Relaxed point defects in NbScSi2O8 (I-4m2)

Each is one defect in a periodic cell, named by the atoms that it adds and removes. Nearby atoms may have rearranged, and its site needn't be the most stable one. Unless it was free, the lattice is the bulk crystal's, which may come from another functional.

One interstitial H atom (HNb8O64Sc8Si16, charge -1), loosely relaxed in r2SCAN:
97
Lattice="6.4912 -6.4912 5.9127 6.4912 6.4912 5.9127 -6.4912 -6.4912 5.9127" pbc="T T T"
O 1.215 0.017 1.868
Nb 3.15 -3.146 2.944
H 1.986 -1.983 2.938
Si 0.016 -0.013 2.95
O 3.667 -1.114 3.401
O 3.252 1.304 3.409
O -0.01 -1.212 4.031
Sc -0.005 -3.29 4.405
Si 3.325 0.05 4.435
O 4.412 -3.283 4.818
O -2.072 -3.246 4.805
O 2.029 -3.178 4.838
O 4.427 3.282 4.812
O 2.03 -0.044 5.417
O 4.506 0.095 5.539
Si 3.235 -3.239 5.909
Nb 0.015 -0.013 5.899
O 0.024 -4.484 6.341
O 6.493 -4.505 6.344
O -0.016 -1.998 6.344
O 6.459 -2.013 6.345
O 6.4 1.989 6.272
O 6.543 4.465 6.398
O -3.244 -4.416 7.005
O 3.216 -4.426 7.013
O 3.271 -2.06 7.022
O 3.213 2.068 7.001
Sc -3.199 -6.485 7.405
Sc 3.261 -6.49 7.384
Si 6.485 -3.258 7.375
Si 0 -3.244 7.376
Sc 3.259 0.009 7.388
Si 6.445 3.168 7.378
O -1.131 -6.455 7.712
O 7.667 -0.028 7.742
O 1.214 -6.52 7.767
O 5.327 -6.498 7.756
O 1.194 -0.016 7.751
O 5.308 0.006 7.789
O 5.249 -3.272 8.421
O -1.241 -3.24 8.417
O 1.242 -3.229 8.416
O 7.73 -3.247 8.411
O 7.606 2.821 8.415
O 5.189 3.244 8.402
Nb 3.22 -9.73 8.869
Si 0.018 -6.502 8.853
Nb 3.245 -3.242 8.864
Si 0.012 -0.01 8.863
Si 6.504 -0.015 8.868
O 3.25 -7.727 9.314
O 3.27 -5.247 9.3
O 3.239 -1.24 9.308
O 9.743 -1.244 9.31
O 3.24 1.244 9.306
O 9.68 1.227 9.304
O 0.001 -5.307 9.934
O 0.026 -7.662 9.983
O 6.5 -5.325 9.969
O 0.013 -1.191 9.976
O 6.517 -1.21 9.956
O 6.459 1.13 10.014
Sc -0.052 -9.739 10.313
Si 3.261 -6.482 10.348
Sc -0.005 -3.257 10.337
Sc 6.493 -3.259 10.341
Si 3.247 0.003 10.347
Si 9.741 0.013 10.339
O 2.041 -9.727 10.721
O 2.062 -3.262 10.701
O 4.431 -3.224 10.709
O 8.548 -3.231 10.712
O 2.015 -6.458 11.378
O 4.508 -6.489 11.379
O 2.001 0.015 11.378
O 4.486 -0.016 11.382
O 8.51 -0.018 11.396
O 10.993 -0.007 11.377
Si 3.232 -9.722 11.818
Nb 0.011 -6.498 11.821
Si 3.243 -3.233 11.812
Si 9.727 -3.233 11.818
Nb 0.017 -0.013 11.828
Nb 6.509 -0.017 11.821
O 6.509 -2.017 12.24
O 6.503 -4.5 12.262
O 3.238 -8.532 12.916
O 3.279 -4.412 12.903
O 9.723 -2.054 12.925
O 3.194 -2.025 12.88
Sc 3.25 -6.437 13.325
Si 6.48 -3.247 13.298
O 5.32 -6.503 13.677
O 5.267 -3.19 14.334
O 7.737 -3.247 14.327
Nb 3.243 -9.709 14.769
O 6.507 -5.318 15.875

One interstitial H atom (HNb8O64Sc8Si16, atomic moments summing to 0.9 μB), loosely relaxed in r2SCAN:
97
Lattice="6.4912 -6.4912 5.9127 6.4912 6.4912 5.9127 -6.4912 -6.4912 5.9127" pbc="T T T"
O 1.193 -0.242 1.904
H 1.333 -1.875 2.253
Nb -3.245 -3.253 2.973
Nb 3.248 3.241 2.963
O 3.293 -1.208 3.396
O 3.232 1.25 3.399
O -0.062 -1.179 4.087
Si 3.259 0.008 4.438
Sc -0.014 -3.236 4.488
O -2.061 -3.266 4.833
O 4.457 -3.282 4.844
O 2.066 -3.247 4.774
O 4.438 3.206 4.809
O 2.009 -0.009 5.472
O 4.499 0.021 5.485
Nb 0.021 -6.49 5.914
Si 3.234 -3.255 5.9
Nb 0.01 0.011 5.919
Si 3.258 3.238 5.917
O 0.024 -4.484 6.347
O 6.492 -2.028 6.34
O 6.355 4.479 6.292
O 6.559 -4.528 6.388
O 0.013 -2.003 6.366
O 6.539 1.984 6.386
O -3.278 -4.437 7.02
O 3.221 -4.434 7.012
O 3.233 -2.069 7.007
O 3.264 2.056 7.023
Si 6.383 3.256 7.331
Sc -3.202 -6.493 7.41
Sc 3.253 -6.494 7.395
Si 6.501 -3.258 7.392
Si 0.009 -3.25 7.398
Sc 3.257 -0.008 7.394
O -1.157 -6.468 7.762
O 1.199 -6.5 7.773
O 5.32 -6.451 7.761
O 1.196 0.012 7.763
O 5.318 -0.01 7.77
O 7.681 -0.039 7.757
O 7.707 3.612 8.298
O -1.234 -3.267 8.426
O 1.245 -3.252 8.439
O 5.247 -3.253 8.411
O 7.73 -3.224 8.442
O 5.258 3.206 8.463
Si 0.016 -6.492 8.875
Si 6.472 -6.496 8.886
Nb 3.251 -3.25 8.866
Si 0.012 0.007 8.862
Si 6.506 0.005 8.866
O 3.278 -7.736 9.319
O 3.24 -5.251 9.31
O 9.757 -1.273 9.324
O 3.26 -1.246 9.313
O 3.236 1.236 9.321
O 9.738 1.186 9.296
O 6.554 1.218 9.934
O 0.004 -7.68 9.972
O 0.016 -5.317 9.988
O 6.533 -5.297 9.953
O 0.005 -1.185 9.952
O 6.488 -1.164 9.983
Sc 0.007 -9.742 10.338
Sc 0.006 -3.253 10.32
Sc 6.504 -3.235 10.339
Si 9.743 -0.02 10.345
Si 3.256 -6.49 10.354
Si 3.252 -0.007 10.358
O 2.065 -9.729 10.724
O 4.441 -3.271 10.705
O 2.066 -3.22 10.734
O 8.559 -3.237 10.738
O 2.01 -6.506 11.385
O 4.498 -6.459 11.392
O 2.01 -0.03 11.405
O 4.51 0.03 11.378
O 8.507 -0.023 11.395
O 10.988 0.001 11.384
Si 3.238 -9.739 11.838
Nb 0.011 -6.521 11.829
Si 3.267 -3.242 11.82
Nb -0.007 -0.008 11.8
O 6.53 -4.482 12.245
O 6.509 -1.998 12.265
O 3.259 -8.554 12.934
O 3.226 -4.424 12.922
O 9.782 -2.068 12.933
O 3.347 -2.048 12.904
Sc 3.255 -6.481 13.317
Si 6.54 -3.248 13.293
O 5.325 -6.478 13.671
O 7.783 -3.24 14.328
O 5.347 -3.291 14.358
Nb 3.345 -3.26 14.782
O 6.516 -5.317 15.897

One interstitial H atom (HNb21O168Sc21Si42, charge +1), loosely relaxed in r2SCAN:
253
Lattice="-12.9824 0 5.9127 -6.4912 -12.9824 0 3.2456 3.2456 14.7818" pbc="T T T"
O -3.24 -4.425 1.103
O -3.243 -2.058 1.101
Si -6.522 -9.739 1.459
Sc -3.246 -6.489 1.471
O -5.307 -6.482 1.847
O -1.155 -0.032 1.82
O -5.258 -9.918 2.475
O -7.739 -9.723 2.518
O -5.245 -3.242 2.516
Nb -9.75 -9.732 2.956
Si -6.49 -6.489 2.95
Nb -3.243 -3.247 2.953
Si -0.092 0.015 3.014
O -9.714 -11.745 3.395
O -9.744 -7.733 3.391
O -3.241 -5.251 3.39
O -9.734 -5.248 3.393
O -3.233 -1.238 3.389
O -6.472 -7.683 4.04
O -12.989 -11.801 4.065
O -6.603 -11.792 4.101
O -6.495 -5.312 4.06
O -6.488 -1.181 4.061
Sc -12.99 -9.733 4.432
Sc -6.508 -9.727 4.447
Si -9.737 -6.491 4.43
Si -3.247 -6.489 4.433
Sc -6.487 -3.247 4.432
Si -9.759 -0.002 4.449
Si -3.236 -0.003 4.437
O -15.052 -9.735 4.813
O -10.925 -9.745 4.806
O -8.563 -9.725 4.806
O -4.427 -9.747 4.781
O -10.921 -3.253 4.805
O -8.553 -3.24 4.809
O -4.423 -3.242 4.803
O -2.059 -3.244 4.802
O -14.986 -6.496 5.475
O -10.979 -6.486 5.47
O -8.492 -6.5 5.465
O -4.489 -6.487 5.47
O -11.003 0.005 5.505
O -8.504 -0.015 5.48
O -4.483 0.003 5.468
O -2.002 -0.031 5.487
Si -16.235 -9.752 5.914
Si -9.743 -9.738 5.912
Nb -12.982 -6.486 5.912
Nb -6.491 -6.486 5.91
Si -9.739 -3.252 5.908
Si -3.241 -3.245 5.91
Nb -6.469 -0.001 5.901
Nb 0 -0.001 5.94
O -12.98 -8.493 6.349
O -6.492 -8.495 6.342
O -12.986 -4.457 6.338
O -6.491 -4.484 6.348
O -6.483 -2 6.348
O -12.985 -10.982 6.352
O -6.488 -10.978 6.363
O -12.907 -1.939 6.395
O -16.217 -10.947 7.011
O -9.731 -10.923 7.013
O -16.249 -8.575 7.03
O -9.744 -8.556 7.015
O -9.731 -4.43 7.016
O -3.242 -4.429 7.013
O -9.761 -2.065 7.012
O -3.243 -2.064 7.017
Si -12.973 -9.736 7.385
Si -6.493 -9.729 7.392
Sc -9.737 -6.495 7.386
Sc -3.246 -6.49 7.388
Si -12.972 -3.227 7.389
Si -6.488 -3.242 7.388
Sc -9.615 -0.039 7.391
Sc -3.231 -0.003 7.397
O -14.166 -6.491 7.761
O -11.803 -6.479 7.757
O -7.674 -6.49 7.757
O -5.311 -6.489 7.759
O -7.631 -0.009 7.763
O -5.284 0.004 7.762
O -1.17 -0.002 7.77
O -11.75 0.309 7.923
H -18.088 -11.684 7.99
O -14.218 -9.733 8.426
O -11.738 -9.74 8.428
O -7.735 -9.729 8.429
O -5.25 -9.73 8.425
O -11.734 -3.252 8.433
O -14.22 -3.23 8.419
O -7.735 -3.233 8.421
O -5.248 -3.244 8.429
O -1.24 -3.244 8.428
Nb -16.194 -9.728 8.871
Nb -9.736 -9.737 8.869
Si -12.982 -6.491 8.865
Si -6.493 -6.488 8.864
Nb -9.733 -3.259 8.873
Nb -3.243 -3.246 8.867
Si -6.453 0.002 8.876
Si 0.013 -0.002 8.877
O -16.171 -11.736 9.31
O -16.245 -7.735 9.304
O -9.74 -7.733 9.304
O -3.246 -7.735 9.303
O -9.736 -5.251 9.307
O -3.245 -5.249 9.303
O -9.737 -1.233 9.293
O -3.238 -1.241 9.309
O -3.236 1.243 9.309
O -12.956 -1.199 9.949
O -12.979 -7.675 9.967
O -6.493 -7.669 9.969
O -12.984 -5.311 9.97
O -6.496 -5.304 9.968
O -6.474 -1.181 9.974
O 0.009 -1.185 9.977
O -6.484 1.186 9.972
O 0.007 1.183 9.973
Sc -12.972 -9.735 10.349
Sc -6.5 -9.734 10.338
Si -9.739 -6.495 10.347
Si -3.248 -6.491 10.34
Sc -12.979 -3.262 10.344
Sc -6.486 -3.243 10.345
Si -9.728 0 10.347
Si -3.238 0.001 10.349
O -15.042 -9.717 10.717
O -10.918 -9.736 10.718
O -8.556 -9.733 10.72
O -4.438 -9.742 10.703
O -10.914 -3.244 10.717
O -8.553 -3.241 10.716
O -4.426 -3.244 10.719
O -2.06 -3.244 10.72
O -14.985 -6.497 11.381
O -10.981 -6.491 11.385
O -8.497 -6.491 11.384
O -4.49 -6.489 11.38
O -2.01 -6.491 11.387
O -10.99 0.022 11.364
O -8.493 -0.015 11.391
O -4.481 0.003 11.387
O -1.997 -0.001 11.388
Si -16.235 -9.734 11.814
Si -9.738 -9.734 11.825
Nb -12.982 -6.494 11.826
Nb -6.497 -6.486 11.82
Si -9.733 -3.244 11.825
Si -3.243 -3.24 11.823
Nb -6.483 0 11.829
Nb 0.004 -0.002 11.825
O -12.983 -10.978 12.262
O -12.979 -8.495 12.261
O -6.499 -8.492 12.257
O -12.982 -4.488 12.26
O -6.493 -4.486 12.26
O -12.978 -2.003 12.261
O -6.488 -2.002 12.265
O 0.008 -2.003 12.268
O -0.011 2.003 12.257
O -16.231 -10.919 12.915
O -16.243 -8.553 12.919
O -9.74 -8.553 12.93
O -3.261 -8.557 12.901
O -9.733 -4.427 12.928
O -3.246 -4.421 12.93
O -9.74 -2.059 12.925
O -3.243 -2.059 12.93
O -3.246 2.066 12.93
Si -12.985 -9.736 13.301
Si -6.52 -9.736 13.287
Sc -9.74 -6.489 13.303
Sc -3.252 -6.474 13.284
Si -12.98 -3.248 13.302
Si -6.491 -3.246 13.302
Sc -9.727 0.001 13.301
Sc -3.24 0.004 13.304
O -14.166 -6.496 13.675
O -11.802 -6.492 13.678
O -7.676 -6.495 13.674
O -5.31 -6.488 13.673
O -11.793 -0.002 13.676
O -7.668 0.004 13.678
O -5.304 0.003 13.678
O -1.174 -0.001 13.676
O 1.196 0.019 13.684
O -14.23 -9.734 14.335
O -11.746 -9.737 14.344
O -7.739 -9.734 14.347
O -5.262 -9.742 14.314
O -11.739 -3.246 14.34
O -7.733 -3.244 14.341
O -5.248 -3.248 14.341
O -1.24 -3.247 14.343
Nb -3.293 -9.725 14.698
Nb -16.231 -9.737 14.766
Nb -9.748 -9.734 14.78
Si -12.985 -6.494 14.782
Si -6.494 -6.494 14.778
Nb -9.736 -3.246 14.779
Nb -3.246 -3.233 14.779
Si -6.486 0.003 14.783
Si 0.007 0.004 14.78
O -9.743 -7.734 15.221
O -3.297 -7.741 15.194
O -9.739 -5.249 15.221
O -3.23 -5.247 15.224
O -9.735 -1.242 15.216
O -3.244 -1.237 15.22
O -9.738 1.242 15.212
O -3.244 1.247 15.221
O -12.986 -7.675 15.891
O -6.482 -7.678 15.883
O -12.986 -5.312 15.887
O -6.497 -5.312 15.884
O -6.487 -1.18 15.886
O -6.488 1.184 15.89
Sc -12.985 -9.736 16.263
Si -9.743 -6.492 16.259
Sc -12.981 -3.25 16.258
Sc -6.493 -3.246 16.254
Si -9.735 0.001 16.253
Si -3.243 0.005 16.26
Sc -0.017 3.245 16.263
O -15.047 -9.743 16.622
O -10.926 -9.737 16.637
O -8.558 -9.731 16.636
O -10.919 -3.248 16.632
O -8.554 -3.244 16.632
O -4.428 -3.244 16.628
O -10.983 -6.494 17.302
O -8.5 -6.497 17.297
O -10.974 0.001 17.297
O -8.496 0.002 17.296
O -4.485 0.004 17.301
Si -16.238 -9.742 17.707
Si -9.742 -9.735 17.738
Nb -12.987 -6.492 17.739
Si -9.737 -3.248 17.734
Nb -6.489 -0.001 17.737
O -13 -8.497 18.191
O -12.987 -4.492 18.179
O -6.516 2.004 18.189
O -9.736 -4.426 18.843
O -9.74 -2.066 18.841
O -9.755 2.067 18.829
Si -12.981 -3.248 19.215
Sc -9.729 -0.015 19.202
O -14.177 -6.505 19.598
